Relaxed surfaces of K3GdB2O6 (Pnma)

Miller indices refer to the conventional cell with roughly a = 9.1 Å, b = 7.1 Å, c = 11.2 Å. A slab's termination, or an adsorbate's site, needn't be the most stable one. Unless it was free, the lattice is the bulk crystal's, which may come from another functional.

A (010) slab (16 B, 8 Gd, 24 K and 48 O atoms), relaxed in r2SCAN with the first 40 atoms held:
96
Lattice="8.9486 0 0 0 11.1288 0 0 0 29.7878" pbc="T T F"
O 1.445 0.374 13.123
O 8.14 1.284 13.123
B 0.552 1.408 13.123
Gd 3.336 1.888 13.123
O 1.079 2.706 13.123
O 5.553 2.859 13.123
Gd 7.81 3.676 13.123
B 5.026 4.156 13.123
O 3.665 4.281 13.123
O 5.919 5.191 13.123
O 0.079 5.657 13.123
B 0.796 6.844 13.123
K 3.931 7.03 13.123
K 8.405 9.663 13.123
B 5.27 9.849 13.123
O 4.553 11.036 13.123
O 1.144 7.444 14.325
O 5.619 9.249 14.325
K 6.238 1.077 14.925
K 1.764 4.488 14.925
K 7.185 6.641 14.863
K 2.711 10.052 14.863
O 3.33 1.88 15.462
O 7.804 3.685 15.462
O 4.396 0.093 16.665
B 3.678 1.28 16.665
K 0.543 1.465 16.665
K 5.018 4.099 16.665
B 8.153 4.285 16.665
O 8.87 5.471 16.665
O 3.03 5.938 16.665
O 5.283 6.848 16.665
B 3.923 6.972 16.665
Gd 1.138 7.453 16.665
O 3.396 8.27 16.665
O 7.87 8.423 16.665
Gd 5.612 9.241 16.665
B 8.397 9.721 16.665
O 0.809 9.845 16.665
O 7.504 10.755 16.665
K 7.047 6.272 7.692
K 2.573 10.421 7.692
O 2.728 1.645 8.619
O 7.202 3.919 8.62
K 0.085 1.66 9.108
K 4.558 3.904 9.106
O 5.162 6.983 9.307
B 3.797 7.081 9.33
O 7.736 8.314 9.314
O 3.261 8.379 9.314
B 8.272 9.613 9.33
O 0.688 9.711 9.307
O 2.911 6.043 9.418
O 7.385 10.65 9.418
O 4.303 0.043 9.516
O 8.778 5.521 9.516
B 3.501 1.209 9.638
B 7.975 4.356 9.638
Gd 1.047 7.384 9.736
Gd 5.521 9.31 9.736
O 3.531 1.872 10.863
O 8.006 3.692 10.863
K 6.243 1.306 11.09
K 1.769 4.259 11.09
K 7.017 6.565 11.284
K 2.543 10.129 11.284
O 1.107 7.502 11.92
O 5.581 9.191 11.92
O 3.367 1.938 17.868
O 7.842 3.627 17.868
K 6.406 1 18.504
K 1.931 4.564 18.504
K 7.179 6.87 18.698
K 2.705 9.823 18.698
O 0.943 7.437 18.925
O 5.417 9.257 18.925
Gd 3.428 1.819 20.052
Gd 7.902 3.745 20.052
B 0.973 6.773 20.15
B 5.448 9.92 20.15
O 0.171 5.608 20.271
O 4.645 11.086 20.272
O 1.563 0.479 20.37
O 6.038 5.086 20.369
O 8.261 1.418 20.481
B 0.677 1.516 20.458
O 5.687 2.75 20.474
O 1.213 2.815 20.474
B 5.151 4.048 20.458
O 3.786 4.146 20.481
K 4.389 7.225 20.68
K 8.864 9.468 20.682
O 1.746 7.21 21.168
O 6.221 9.484 21.168
K 6.376 0.707 22.095
K 1.901 4.857 22.096

A (010) slab (16 B, 8 Gd, 24 K and 48 O atoms), relaxed in r2SCAN with the first 44 atoms held:
96
Lattice="8.9486 0 0 0 11.1288 0 0 0 30.8635" pbc="T T F"
O 3.33 1.88 12.459
O 7.804 3.685 12.459
O 4.396 0.093 13.661
B 3.678 1.28 13.661
K 0.543 1.465 13.661
K 5.018 4.099 13.661
B 8.153 4.285 13.661
O 8.87 5.471 13.661
O 3.03 5.938 13.661
O 5.283 6.848 13.661
B 3.923 6.972 13.661
Gd 1.138 7.453 13.661
O 3.396 8.27 13.661
O 7.87 8.423 13.661
Gd 5.612 9.241 13.661
B 8.397 9.721 13.661
O 0.809 9.845 13.661
O 7.504 10.755 13.661
O 3.33 1.88 14.863
O 7.804 3.685 14.863
K 6.238 1.077 15.401
K 1.764 4.488 15.401
K 7.185 6.641 15.462
K 2.711 10.052 15.462
O 1.144 7.444 16
O 5.619 9.249 16
O 1.445 0.374 17.203
O 8.14 1.284 17.203
B 0.552 1.408 17.203
Gd 3.336 1.888 17.203
O 1.079 2.706 17.203
O 5.553 2.859 17.203
Gd 7.81 3.676 17.203
B 5.026 4.156 17.203
O 3.665 4.281 17.203
O 5.919 5.191 17.203
O 0.079 5.657 17.203
B 0.796 6.844 17.203
K 3.931 7.03 17.203
K 8.405 9.663 17.203
B 5.27 9.849 17.203
O 4.553 11.036 17.203
O 1.144 7.444 18.405
O 5.619 9.249 18.405
K 5.622 2.425 6.823
K 1.148 3.139 6.823
O 3.272 2.055 7.529
O 7.746 3.509 7.529
Gd 3.232 1.975 9.525
Gd 7.707 3.589 9.525
O 0.992 2.731 9.769
O 5.467 2.833 9.769
O 0.113 5.803 9.874
O 4.587 10.891 9.874
O 1.418 0.408 10.032
B 0.508 1.437 9.983
B 4.982 4.127 9.983
O 5.892 5.157 10.032
K 3.974 6.8 10.039
K 8.448 9.893 10.039
O 8.105 1.265 10.136
O 3.63 4.299 10.136
B 0.725 6.694 10.481
B 5.199 9.999 10.481
O 1.293 7.61 11.159
O 5.768 9.083 11.159
K 7.078 6.37 11.829
K 2.604 10.323 11.829
K 6.238 1.478 11.853
K 1.764 4.087 11.853
K 6.345 0.806 19.034
K 1.87 4.759 19.034
K 7.185 7.042 19.01
K 2.71 9.651 19.01
O 3.181 2.045 19.704
O 7.655 3.519 19.704
B 3.749 1.13 20.383
B 8.224 4.435 20.383
O 5.318 6.83 20.727
O 0.844 9.864 20.727
K 0.5 1.236 20.825
K 4.975 4.328 20.825
O 3.056 5.972 20.832
O 7.531 10.721 20.832
B 3.966 7.002 20.881
B 8.44 9.692 20.881
O 4.362 0.238 20.99
O 8.836 5.326 20.99
O 3.482 8.296 21.095
O 7.956 8.397 21.095
Gd 1.242 7.54 21.339
Gd 5.716 9.153 21.339
O 1.203 7.62 23.334
O 5.677 9.073 23.334
K 7.801 7.99 24.041
K 3.327 8.704 24.041

A (011) slab (16 B, 8 Gd, 24 K and 48 O atoms), relaxed in r2SCAN:
96
Lattice="8.9486 0 0 0 13.1918 0 0 0 28.5705" pbc="T T F"
O 6.296 0.384 8.218
O 7.127 6.98 8.218
K 6.546 2.856 8.611
K 6.877 9.452 8.611
B 5.48 0.102 9.234
B 7.943 6.697 9.234
K 5.07 6.254 9.44
K 8.353 12.85 9.44
O 4.549 1.039 9.753
O 8.873 7.635 9.753
O 7.849 5.481 9.953
O 5.574 12.077 9.953
O 1.48 1.174 10.333
K 1.594 5.643 10.255
O 2.994 7.77 10.333
K 2.88 12.239 10.255
O 8.194 2.102 10.555
O 5.229 8.698 10.555
B 0.601 2.163 10.682
B 3.873 8.759 10.682
Gd 3.381 2.382 11.036
Gd 1.093 8.978 11.036
O 5.575 3.456 11.138
O 7.848 10.052 11.138
O 1.146 3.296 11.291
O 3.328 9.892 11.291
Gd 7.817 4.149 11.723
Gd 5.606 10.744 11.723
B 5.014 4.52 11.849
O 3.649 4.646 11.778
B 8.409 11.116 11.849
O 0.825 11.242 11.778
K 6.291 1.008 12.005
K 7.132 7.604 12.005
O 5.853 5.367 12.514
O 7.57 11.963 12.514
O 0.05 5.81 12.875
O 4.424 12.405 12.875
O 3.521 1.437 13.011
O 0.954 8.032 13.011
K 0.63 0.415 13.217
K 3.845 7.011 13.217
B 3.733 0.167 13.581
B 0.742 6.763 13.581
O 7.722 2.864 13.723
K 1.875 3.986 13.728
O 5.701 9.46 13.723
K 2.599 10.582 13.728
K 7.074 5.402 14.84
O 1.227 6.523 14.845
K 6.349 11.998 14.84
O 3.247 13.119 14.845
B 8.208 2.626 14.988
B 5.215 9.222 14.988
K 5.105 2.378 15.351
K 8.318 8.974 15.351
O 7.996 1.356 15.558
O 5.427 7.952 15.558
O 8.899 3.579 15.693
O 4.524 10.175 15.693
O 3.096 4.02 16.055
O 1.378 10.616 16.055
K 1.817 1.784 16.563
K 2.658 8.38 16.563
B 3.935 4.868 16.72
B 0.539 11.464 16.72
O 5.3 4.742 16.79
Gd 1.132 5.239 16.845
O 8.123 11.338 16.79
Gd 3.342 11.835 16.845
O 7.803 6.091 17.277
O 5.62 12.687 17.277
O 3.374 5.931 17.431
O 1.1 12.527 17.431
Gd 7.855 0.41 17.532
Gd 5.568 7.006 17.532
B 5.075 0.628 17.887
B 8.348 7.224 17.887
O 3.719 0.689 18.014
O 0.756 7.285 18.014
O 5.954 1.618 18.234
O 7.469 8.214 18.234
K 7.354 3.744 18.312
K 6.069 10.34 18.312
O 1.1 3.906 18.615
O 3.375 10.502 18.615
O 0.074 1.753 18.816
O 4.4 8.348 18.816
K 3.877 3.134 19.128
K 0.597 9.73 19.128
B 1.005 2.69 19.334
B 3.47 9.286 19.334
K 2.403 6.532 19.958
K 2.071 13.128 19.958
O 1.821 2.408 20.35
O 2.653 9.004 20.35

A (012) slab (24 B, 12 Gd, 36 K and 72 O atoms), relaxed in r2SCAN with the first 78 atoms held:
144
Lattice="8.9486 0 0 0 18.0151 0 0 0 30.941" pbc="T T F"
O 1.079 3.064 12.129
O 8.87 7.558 12.116
O 5.553 3.158 12.249
O 1.144 10.616 12.222
O 5.619 13.622 12.156
O 4.396 16.68 12.262
K 1.764 5.582 12.417
O 3.03 7.846 12.482
K 2.711 14.541 12.455
O 3.33 0.714 12.924
Gd 7.81 3.664 12.892
O 5.283 8.408 13.198
K 8.405 12.932 13.224
B 3.678 17.413 13.195
B 5.026 3.96 13.269
B 3.923 8.485 13.296
K 0.543 17.528 13.341
O 3.665 4.037 13.367
B 5.27 13.047 13.37
O 5.619 11.731 13.641
Gd 1.138 8.781 13.674
O 5.919 4.599 14.083
K 7.185 6.863 14.148
K 6.238 15.919 14.11
O 7.804 1.829 14.344
O 3.396 9.287 14.316
O 4.553 13.78 14.303
O 0.079 4.887 14.45
O 7.87 9.381 14.437
O 3.33 16.838 14.41
K 1.764 2.748 14.643
K 2.711 11.804 14.605
O 1.445 14.068 14.67
O 1.144 6.937 15.112
Gd 5.612 9.886 15.08
K 5.018 1.14 15.412
B 0.796 5.621 15.383
O 8.14 14.63 15.386
K 3.931 5.735 15.529
B 8.397 10.183 15.457
B 0.552 14.707 15.484
B 8.153 1.254 15.558
O 0.809 10.259 15.555
O 7.804 17.953 15.829
Gd 3.336 15.004 15.861
K 7.185 4.127 16.298
O 7.504 10.822 16.271
K 6.238 13.086 16.336
O 8.87 1.987 16.491
O 5.619 8.052 16.531
O 1.079 15.509 16.504
O 1.144 5.046 16.597
O 4.396 11.11 16.638
O 5.553 15.603 16.624
K 1.764 0.011 16.793
K 2.711 8.971 16.831
O 3.03 2.276 16.858
O 3.33 13.159 17.3
Gd 7.81 16.108 17.267
O 5.283 2.838 17.574
K 8.405 7.362 17.6
B 3.678 11.843 17.571
B 5.026 16.405 17.645
B 3.923 2.915 17.672
B 5.27 7.477 17.746
K 0.543 11.958 17.717
O 3.665 16.482 17.743
Gd 1.138 3.211 18.049
O 5.619 6.161 18.017
K 7.185 1.293 18.524
K 6.238 10.349 18.486
O 5.919 17.044 18.458
O 3.396 3.716 18.692
O 4.553 8.21 18.679
O 7.804 14.274 18.719
O 7.87 3.811 18.812
O 3.33 11.268 18.785
O 0.079 17.332 18.825
O 6.27 1.298 8.313
O 2.828 13.141 8.27
K 7.263 12.598 8.501
B 3.8 13.832 8.944
O 5.129 13.554 9.034
K 8.289 0.094 9.132
B 5.459 0.704 9.186
K 6.551 3.46 9.518
O 5.565 17.352 9.528
Gd 1.248 13.824 9.667
O 3.329 14.853 9.803
O 7.939 14.749 9.865
K 2.859 17.383 9.95
O 4.534 1.461 9.969
K 0.69 8.868 9.968
O 0.149 11.623 10.22
O 7.341 7.569 10.298
O 1.448 1.479 10.418
Gd 5.607 15.379 10.571
K 4.39 11.645 10.933
B 8.422 15.572 10.905
O 0.839 15.665 11.028
O 8.142 2.121 11.082
B 0.552 2.194 11.156
B 1.091 11.547 11.238
B 7.969 6.873 11.284
O 2.029 12.562 11.278
K 5.161 6.52 11.352
Gd 3.331 2.35 11.547
O 7.694 5.538 11.58
O 7.54 16.22 11.719
K 7.198 9.775 11.89
K 6.276 0.574 11.963
K 2.672 6.301 18.977
K 1.75 15.115 19.051
O 1.409 8.67 19.223
O 1.255 1.336 19.361
Gd 5.617 4.525 19.394
K 3.787 0.355 19.589
B 0.98 0.002 19.657
O 6.919 12.328 19.663
B 7.857 13.343 19.703
B 8.397 4.68 19.785
O 0.807 4.754 19.859
O 8.109 9.226 19.912
B 0.526 9.318 20.036
K 4.559 13.247 20.006
Gd 3.341 9.512 20.37
O 7.501 5.396 20.523
O 1.608 17.321 20.643
O 8.798 13.267 20.721
O 4.414 5.414 20.972
K 6.09 7.508 20.991
K 8.258 16.022 20.973
O 5.619 10.037 21.138
O 1.01 10.141 21.076
Gd 7.7 11.066 21.275
K 2.398 3.416 21.423
O 3.384 7.538 21.412
B 3.489 6.172 21.755
K 0.66 6.782 21.808
O 3.82 11.337 21.906
B 5.148 11.059 21.996
K 1.686 12.293 22.439
O 2.679 5.578 22.629
O 6.121 11.748 22.672

A (112) slab (24 B, 12 Gd, 36 K and 72 O atoms), relaxed in r2SCAN with the first 54 atoms held:
144
Lattice="11.4127 0 0 -2.6202 15.7237 0 0 0 27.3584" pbc="T T F"
K 8.577 0.28 11.528
Gd 1.095 8.702 11.565
K 0.98 12.229 11.711
K -1.824 15.265 11.717
Gd 0.681 3.069 11.862
K 4.611 11.491 11.9
K 8.119 7.665 12.005
K 8.701 3.918 12.161
O 7.542 10.642 12.164
O 2.451 1.5 12.277
O 3.052 13.664 12.326
Gd 1.569 15.565 12.565
O -0.273 5.005 12.728
O -1.46 12.798 12.797
O -0.362 7.402 12.854
O 10.647 1.776 13.17
O 4.861 6.168 13.248
O 2.833 8.416 13.224
K 2.252 5.857 13.266
B -0.835 6.159 13.251
B 2.865 2.188 13.425
B 7.069 10.248 13.408
O 1.353 10.251 13.4
B 3.753 14.005 13.449
O 6.05 9.31 13.499
O 6.628 4.535 13.595
K 7.429 13.338 13.648
K -1.256 10.233 13.71
O 2.164 3.312 13.763
B 5.928 5.659 13.934
B 2.42 9.566 13.91
O 0.122 14.261 13.86
B -0.897 13.323 13.95
O 4.819 13.32 13.959
O 3.931 1.679 14.11
B 9.628 1.688 14.107
K 6.541 1.99 14.092
O 3.339 15.154 14.134
O 9.558 6.071 14.189
O 9.155 0.445 14.504
O 9.065 2.842 14.631
O 7.632 10.773 14.562
Gd 4.603 8.005 14.794
O 3.12 9.907 15.033
O 6.341 6.347 15.082
K 0.092 3.929 15.197
O -1.37 12.929 15.194
K 0.673 0.182 15.353
Gd 8.111 4.778 15.496
K 1.561 12.08 15.458
K 7.996 8.305 15.642
K 5.193 11.342 15.647
K 0.215 7.567 15.831
Gd 5.078 14.869 15.793
K 7.937 0.164 7.547
K -1.381 12.211 7.668
O 6.846 5.357 8.218
Gd 5.013 6.812 8.242
K 1.657 8.04 8.289
O -0.02 14.734 8.301
O 9.755 1.864 8.429
K 8.783 15.252 8.403
O 4.202 8.795 8.538
O 6.393 1.797 8.815
K 6.71 10.288 8.808
Gd 8.125 3.423 9.023
O 7.66 12.702 8.996
O 3.57 5.687 9.239
O 9.355 10.207 9.226
B 3.694 9.935 9.321
O 4.301 11.118 9.274
O 5.92 14.379 9.34
K 3.235 1.38 9.363
B 7.27 6.045 9.376
B 10.602 2.258 9.468
O -0.37 8.464 9.617
B -0.017 14.224 9.562
O 6.546 7.181 9.722
K 3.343 13.768 9.65
B 6.945 13.604 9.791
B -1.065 9.601 9.947
O -0.875 13.181 9.891
O 0.277 1.59 9.952
O 10.22 3.429 10.121
O 8.258 5.516 10.119
B 6.307 1.75 10.197
B 2.549 5.581 10.222
K -0.56 5.96 10.198
O 2.636 9.642 10.165
O 0.753 14.742 10.606
O 2.214 4.355 10.71
O 1.975 6.74 10.653
O 7.24 2.578 10.837
Gd 8.972 11.933 10.872
O 5.442 1.06 10.978
O 7.449 13.755 11.092
O -0.698 10.198 11.167
K 4.589 8.002 11.37
K 4.815 3.903 11.641
K 3.977 3.944 15.717
K 1.584 15.57 15.989
O 6.871 13.373 16.19
O -1.278 9.815 16.267
O 3.35 6.787 16.38
O 1.552 5.27 16.52
Gd 8.612 11.638 16.486
O 6.578 3.492 16.648
O 6.817 1.107 16.706
O 5.42 8.829 16.752
B 6.242 2.266 17.135
K 9.353 1.886 17.161
O 0.535 2.33 17.238
O 9.985 4.417 17.237
B 2.486 6.097 17.16
O 3.535 13.929 17.193
O 8.516 6.256 17.406
B 7.238 13.97 17.411
O 7.045 10.392 17.467
O 2.246 0.665 17.636
B -0.774 9.966 17.568
K 2.829 9.804 17.709
O 6.542 15.106 17.741
B 6.19 9.347 17.796
B 9.603 5.589 17.889
B 1.522 1.801 17.982
K 5.558 6.467 17.996
O 0.251 9.192 18.018
B 2.478 13.635 18.037
O 5.219 2.159 18.115
O 1.872 12.452 18.083
O 8.23 13.364 18.132
Gd 0.668 4.423 18.334
O -1.488 10.868 18.362
O 2.4 6.049 18.542
K -0.538 13.283 18.549
O 1.97 14.775 18.819
O -0.962 5.982 18.929
K 8.803 8.317 18.957
Gd 3.779 1.035 19.117
O 1.946 2.489 19.14
O 6.195 8.836 19.056
K 4.515 15.53 19.07
K 7.557 11.36 19.692
K 0.856 7.682 19.811
